Relaxed surfaces of Ge2TeSe (R-3m)

Miller indices refer to the conventional cell with roughly a = 4.1 Å, c = 20.2 Å. A slab's termination, or an adsorbate's site, needn't be the most stable one. Unless it was free, the lattice is the bulk crystal's, which may come from another functional.

A (10-14) slab (6 Ge, 3 Se and 3 Te atoms), relaxed in RPBE with the first 4 atoms held:
12
Lattice="4.1747 0 0 0 8.3398 0 0 0 20.2829" pbc="T T F"
Te 0 4.16 10.141
Ge 2.087 6.331 10.08
Se 0 8.33 10.141
Ge 2.087 1.989 10.203
Te 2.087 2.049 7.127
Ge 0 4.511 7.293
Se 2.087 6.19 7.329
Ge 0 0.179 7.42
Ge 0 8.141 12.863
Se 2.087 2.13 12.953
Ge 0 3.809 12.989
Te 2.087 6.271 13.156

A (10-14) slab with N added as an adsorbate (12 Ge, 1 N, 6 Se and 6 Te atoms), relaxed in RPBE with the first 16 atoms held:
25
Lattice="-8.3494 0 0 -4.1747 -8.3398 0 0 0 20.2829" pbc="T T F"
Te -10.437 -6.291 5.877
Te -6.262 -6.291 5.877
Ge -8.349 -3.829 6.043
Ge -4.175 -3.829 6.043
Se -6.262 -2.15 6.079
Se -2.087 -2.15 6.079
Ge -8.349 -8.161 6.17
Ge -4.175 -8.161 6.17
Ge -6.262 -2.008 8.83
Ge -2.087 -2.008 8.83
Te -8.349 -4.18 8.891
Te -4.175 -4.18 8.891
Se -8.349 -0.01 8.891
Se -4.175 -0.01 8.891
Ge -10.437 -6.351 8.953
Ge -6.262 -6.351 8.953
N -6.505 -6.933 11.16
Ge -8.256 -7.998 11.461
Ge -4.832 -7.958 11.662
Se -10.041 -6.238 11.663
Ge -8.387 -4.028 11.763
Ge -4.384 -3.833 11.754
Te -6.262 -1.934 11.826
Te -2.021 -2.062 12.081
Se -6.169 -5.765 12.668

A (10-14) slab with N added as an adsorbate (12 Ge, 1 N, 6 Se and 6 Te atoms), relaxed in RPBE with the first 16 atoms held:
25
Lattice="-8.3494 0 0 -4.1747 -8.3398 0 0 0 20.2829" pbc="T T F"
Te -10.437 -6.291 5.877
Te -6.262 -6.291 5.877
Ge -8.349 -3.829 6.043
Ge -4.175 -3.829 6.043
Se -6.262 -2.15 6.079
Se -2.087 -2.15 6.079
Ge -8.349 -8.161 6.17
Ge -4.175 -8.161 6.17
Ge -6.262 -2.008 8.83
Ge -2.087 -2.008 8.83
Te -8.349 -4.18 8.891
Te -4.175 -4.18 8.891
Se -8.349 -0.01 8.891
Se -4.175 -0.01 8.891
Ge -10.437 -6.351 8.953
Ge -6.262 -6.351 8.953
Ge -8.517 -8.169 11.563
Ge -0.357 -0.024 11.587
Se -10.232 -6.275 11.732
Ge -8.632 -4.195 11.715
Se -6.232 -6.541 11.764
Te -2.094 -2.109 11.928
Te -6.232 -1.916 12.166
N -4.949 -3.292 12.814
Ge -4.497 -4.887 13.363

A (10-14) slab with N added as an adsorbate (12 Ge, 1 N, 6 Se and 6 Te atoms), relaxed in RPBE with the first 16 atoms held:
25
Lattice="-8.3494 0 0 -4.1747 -8.3398 0 0 0 20.2829" pbc="T T F"
Te -10.437 -6.291 5.877
Te -6.262 -6.291 5.877
Ge -8.349 -3.829 6.043
Ge -4.175 -3.829 6.043
Se -6.262 -2.15 6.079
Se -2.087 -2.15 6.079
Ge -8.349 -8.161 6.17
Ge -4.175 -8.161 6.17
Ge -6.262 -2.008 8.83
Ge -2.087 -2.008 8.83
Te -8.349 -4.18 8.891
Te -4.175 -4.18 8.891
Se -8.349 -0.01 8.891
Se -4.175 -0.01 8.891
Ge -10.437 -6.351 8.953
Ge -6.262 -6.351 8.953
Ge -4.144 -0.033 11.533
Se -6.476 -6.334 11.645
Ge -4.29 -8.234 11.679
Ge -8.346 -3.814 11.716
Ge -4.31 -4.912 11.948
Te -2.281 -2.37 11.944
N -3.337 -6.549 11.998
Se -9.8 -6.26 11.97
Te -6.316 -1.785 11.957

A (10-14) slab (12 Ge, 6 Se and 6 Te atoms), relaxed in RPBE with the first 16 atoms held:
24
Lattice="-8.3494 0 0 -4.1747 -8.3398 0 0 0 20.2829" pbc="T T F"
Te -10.437 -6.291 5.877
Te -6.262 -6.291 5.877
Ge -8.349 -3.829 6.043
Ge -4.175 -3.829 6.043
Se -6.262 -2.15 6.079
Se -2.087 -2.15 6.079
Ge -8.349 -8.161 6.17
Ge -4.175 -8.161 6.17
Ge -6.262 -2.008 8.83
Ge -2.087 -2.008 8.83
Te -8.349 -4.18 8.891
Te -4.175 -4.18 8.891
Se -8.349 -0.01 8.891
Se -4.175 -0.01 8.891
Ge -10.437 -6.351 8.953
Ge -6.262 -6.351 8.953
Ge -8.351 -7.971 11.547
Ge -4.175 -7.976 11.548
Se -10.439 -6.373 11.626
Se -6.262 -6.373 11.626
Ge -8.35 -3.91 11.737
Ge -4.175 -3.907 11.738
Te -6.263 -2.107 11.893
Te -2.087 -2.105 11.893

A (10-14) slab with H added as an adsorbate (12 Ge, 1 H, 6 Se and 6 Te atoms), relaxed in RPBE with the first 16 atoms held:
25
Lattice="-8.3494 0 0 -4.1747 -8.3398 0 0 0 20.2829" pbc="T T F"
Te -10.437 -6.291 5.877
Te -6.262 -6.291 5.877
Ge -8.349 -3.829 6.043
Ge -4.175 -3.829 6.043
Se -6.262 -2.15 6.079
Se -2.087 -2.15 6.079
Ge -8.349 -8.161 6.17
Ge -4.175 -8.161 6.17
Ge -6.262 -2.008 8.83
Ge -2.087 -2.008 8.83
Te -8.349 -4.18 8.891
Te -4.175 -4.18 8.891
Se -8.349 -0.01 8.891
Se -4.175 -0.01 8.891
Ge -10.437 -6.351 8.953
Ge -6.262 -6.351 8.953
Ge -8.349 -0.311 11.595
Ge -4.172 -0.266 11.586
Se -10.422 -6.27 11.704
Se -6.273 -6.268 11.707
Ge -8.346 -4.582 11.714
Te -6.239 -2.114 11.908
Te -2.11 -2.118 11.912
Ge -4.169 -4.737 12.179
H -4.167 -5.008 13.765

A (10-14) slab with H added as an adsorbate (12 Ge, 1 H, 6 Se and 6 Te atoms), relaxed in RPBE with the first 16 atoms held:
25
Lattice="-8.3494 0 0 -4.1747 -8.3398 0 0 0 20.2829" pbc="T T F"
Te -10.437 -6.291 5.877
Te -6.262 -6.291 5.877
Ge -8.349 -3.829 6.043
Ge -4.175 -3.829 6.043
Se -6.262 -2.15 6.079
Se -2.087 -2.15 6.079
Ge -8.349 -8.161 6.17
Ge -4.175 -8.161 6.17
Ge -6.262 -2.008 8.83
Ge -2.087 -2.008 8.83
Te -8.349 -4.18 8.891
Te -4.175 -4.18 8.891
Se -8.349 -0.01 8.891
Se -4.175 -0.01 8.891
Ge -10.437 -6.351 8.953
Ge -6.262 -6.351 8.953
Ge -8.225 -0.18 11.583
Ge -4.299 -0.176 11.585
Se -10.432 -6.294 11.692
Se -6.259 -6.311 11.697
Ge -8.278 -4.688 11.741
Ge -4.248 -4.687 11.741
Te -6.258 -2.117 11.877
Te -2.082 -2.091 11.986
H -2.082 -1.548 13.584

A (10-14) slab with H added as an adsorbate (12 Ge, 1 H, 6 Se and 6 Te atoms), relaxed in RPBE with the first 16 atoms held:
25
Lattice="-8.3494 0 0 -4.1747 -8.3398 0 0 0 20.2829" pbc="T T F"
Te -10.437 -6.291 5.877
Te -6.262 -6.291 5.877
Ge -8.349 -3.829 6.043
Ge -4.175 -3.829 6.043
Se -6.262 -2.15 6.079
Se -2.087 -2.15 6.079
Ge -8.349 -8.161 6.17
Ge -4.175 -8.161 6.17
Ge -6.262 -2.008 8.83
Ge -2.087 -2.008 8.83
Te -8.349 -4.18 8.891
Te -4.175 -4.18 8.891
Se -8.349 -0.01 8.891
Se -4.175 -0.01 8.891
Ge -10.437 -6.351 8.953
Ge -6.262 -6.351 8.953
Ge -8.401 -0.252 11.636
Ge -4.124 -0.252 11.635
Se -6.262 -6.187 11.727
Ge -8.182 -4.441 11.761
Ge -4.342 -4.442 11.758
Te -6.263 -2.053 11.937
Te -2.087 -2.081 11.913
Se -10.437 -6.117 12.05
H -10.441 -5.903 13.527

A (10-14) slab with H added as an adsorbate (12 Ge, 1 H, 6 Se and 6 Te atoms), relaxed in RPBE with the first 16 atoms held:
25
Lattice="-8.3494 0 0 -4.1747 -8.3398 0 0 0 20.2829" pbc="T T F"
Te -10.437 -6.291 5.877
Te -6.262 -6.291 5.877
Ge -8.349 -3.829 6.043
Ge -4.175 -3.829 6.043
Se -6.262 -2.15 6.079
Se -2.087 -2.15 6.079
Ge -8.349 -8.161 6.17
Ge -4.175 -8.161 6.17
Ge -6.262 -2.008 8.83
Ge -2.087 -2.008 8.83
Te -8.349 -4.18 8.891
Te -4.175 -4.18 8.891
Se -8.349 -0.01 8.891
Se -4.175 -0.01 8.891
Ge -10.437 -6.351 8.953
Ge -6.262 -6.351 8.953
Ge -8.35 -0.264 11.588
Se -10.414 -6.24 11.703
Se -6.286 -6.241 11.703
Ge -8.352 -4.588 11.723
Ge -4.178 -4.576 11.708
Te -6.265 -2.092 11.916
Te -2.083 -2.092 11.915
Ge -4.174 -0.282 12.2
H -4.171 -0.247 13.804

A (10-14) slab with H added as an adsorbate (12 Ge, 1 H, 6 Se and 6 Te atoms), relaxed in RPBE with the first 16 atoms held:
25
Lattice="-8.3494 0 0 -4.1747 -8.3398 0 0 0 20.2829" pbc="T T F"
Te -10.437 -6.291 5.877
Te -6.262 -6.291 5.877
Ge -8.349 -3.829 6.043
Ge -4.175 -3.829 6.043
Se -6.262 -2.15 6.079
Se -2.087 -2.15 6.079
Ge -8.349 -8.161 6.17
Ge -4.175 -8.161 6.17
Ge -6.262 -2.008 8.83
Ge -2.087 -2.008 8.83
Te -8.349 -4.18 8.891
Te -4.175 -4.18 8.891
Se -8.349 -0.01 8.891
Se -4.175 -0.01 8.891
Ge -10.437 -6.351 8.953
Ge -6.262 -6.351 8.953
Ge -4.491 -8.155 11.558
Se -6.321 -6.445 11.715
Se -10.38 -6.209 11.728
Ge -8.611 -4.153 11.723
Ge -4.356 -3.909 11.731
Te -2.103 -2.141 11.902
Te -6.187 -1.953 11.928
Ge -8.61 -7.962 12.134
H -8.603 -7.846 13.726
